Relaxed point defects in CaVSi4O11 (Pna21)

Each is one defect in a periodic cell, named by the atoms that it adds and removes. Nearby atoms may have rearranged, and its site needn't be the most stable one. Unless it was free, the lattice is the bulk crystal's, which may come from another functional.

One O vacancy (Ca8O87Si32V8, net moment 2 μB), relaxed in r2SCAN+U:
135
Lattice="-9.5266 0 8.9827 -19.0531 0 0 9.5266 -12.162 -17.9654" pbc="T T T"
V 0.247 -12.011 -15.231
O -11.338 -11.584 -15.059
O -1.704 -11.588 -14.998
Si -2.495 -10.194 -14.955
Si 7.012 -10.156 -14.996
O 0.841 -11.566 -13.833
O -12.298 -9.714 -13.457
O -2.82 -9.808 -13.419
O -11.248 -11.561 -11.879
Si -12.034 -10.158 -11.93
Si -2.522 -10.199 -11.883
Si -7.292 -8.083 -11.938
Si 2.249 -8.078 -11.917
O -1.759 -11.612 -11.78
O -13.477 -10.272 -11.186
O -6.424 -9.273 -11.219
O 3.096 -9.26 -11.158
O -11.193 -8.98 -11.155
O -1.667 -8.994 -11.185
O -8.715 -7.992 -11.15
O 0.805 -7.963 -11.179
O -3.958 -10.297 -11.128
Si -14.486 -9.234 -10.474
Si -4.982 -9.233 -10.481
Si -0.207 -9.003 -10.48
O -9.118 -10.49 -10.38
O 0.435 -10.466 -10.439
Si -9.735 -9.022 -10.446
O -13.871 -7.768 -10.412
O -4.35 -7.773 -10.431
O -14.785 -9.842 -8.957
O -5.332 -9.815 -8.966
O -0.548 -8.368 -8.985
Ca -12.199 -7.15 -8.974
Ca -2.683 -7.132 -8.969
Ca -16.912 -11.082 -8.95
Ca -7.442 -11.108 -8.924
O -10.063 -8.421 -8.932
O -18.588 -10.413 -7.603
O -9.087 -10.461 -7.482
Si -4.982 -9.214 -7.46
Si -0.184 -8.981 -7.479
O -13.834 -7.795 -7.514
O -4.359 -7.75 -7.547
Si -14.464 -9.258 -7.44
Si -9.721 -8.997 -7.412
O -12.513 -5.525 -7.372
O -2.986 -5.503 -7.352
O -3.962 -10.237 -6.757
O -1.64 -8.976 -6.75
O 0.839 -7.933 -6.783
O -13.449 -10.306 -6.747
O -15.92 -9.276 -6.723
O -6.433 -9.255 -6.739
O -11.166 -8.986 -6.676
O -8.71 -7.938 -6.734
V -14.034 -6.25 -6.281
V -4.52 -6.234 -6.28
Si -16.79 -8.079 -6.009
Si -7.268 -8.063 -5.987
O -15.987 -6.691 -6.027
O -6.478 -6.669 -6.028
O -14.681 -4.408 -5.916
O -5.153 -4.399 -5.886
O -13.425 -6.695 -4.89
O -3.913 -6.709 -4.897
O -17.127 -8.524 -4.483
O -7.552 -8.517 -4.462
Ca -16.372 -5.017 -4.492
Ca -6.844 -5.021 -4.471
O -8.963 -3.759 -4.445
O 0.531 -3.742 -4.427
O -14.731 -4.379 -3.031
O -5.213 -4.373 -3.001
O -16.059 -6.67 -2.912
O -6.516 -6.666 -2.884
Si -9.346 -3.163 -2.945
Si 0.175 -3.179 -2.909
Si -14.106 -2.912 -2.95
Si -4.592 -2.906 -2.925
O -19.931 -4.226 -2.277
O -10.407 -4.186 -2.288
O -15.168 -1.869 -2.324
O -5.639 -1.869 -2.26
O -17.438 -3.225 -2.174
O -7.92 -3.204 -2.169
O -12.693 -2.869 -2.158
O -3.156 -2.875 -2.165
V -14.541 -5.935 -1.809
V -5.019 -5.931 -1.779
O -12.6 -5.473 -1.528
O -3.08 -5.476 -1.514
Si -11.817 -4.074 -1.479
Si -2.288 -4.085 -1.476
Si -16.555 -2.027 -1.484
Si -7.056 -2.006 -1.464
O -15.171 -5.514 -0.422
O -5.644 -5.509 -0.387
O -10.436 -0.607 -0.367
O -0.714 -0.46 -0.191
O -20.976 -3.671 0.045
O -11.464 -3.671 0.048
O -16.172 -2.501 0.012
O -6.718 -2.423 0.061
Si -16.496 -2.022 1.53
O -17.246 -0.621 1.503
Si -21.256 -4.125 1.574
Si -11.745 -4.095 1.581
Si -6.98 -1.994 1.596
O -7.749 -0.583 1.655
V -19.277 -0.163 1.772
O -19.815 -4.265 2.316
O -10.301 -4.192 2.327
O -17.361 -3.196 2.299
O -22.111 -2.933 2.307
O -12.59 -2.911 2.339
O -15.07 -1.905 2.317
O -5.53 -1.898 2.326
O -7.829 -3.174 2.357
Si -18.824 -3.187 3.008
Si -9.302 -3.148 3.038
Si -23.569 -2.95 3.013
Si -14.059 -2.934 3.028
O -19.495 -1.756 3.065
O -9.927 -1.686 3.111
O -23.237 -2.349 4.525
O -13.748 -2.326 4.548
Ca -21.105 -1.04 4.466
Ca -11.599 -1.063 4.555
O -19.469 -1.681 5.96
O -9.981 -1.707 6.06
V -19.323 -0.166 7.238
V -9.74 -0.139 7.265
O -26.874 -0.627 7.476
O -17.373 -0.607 7.486
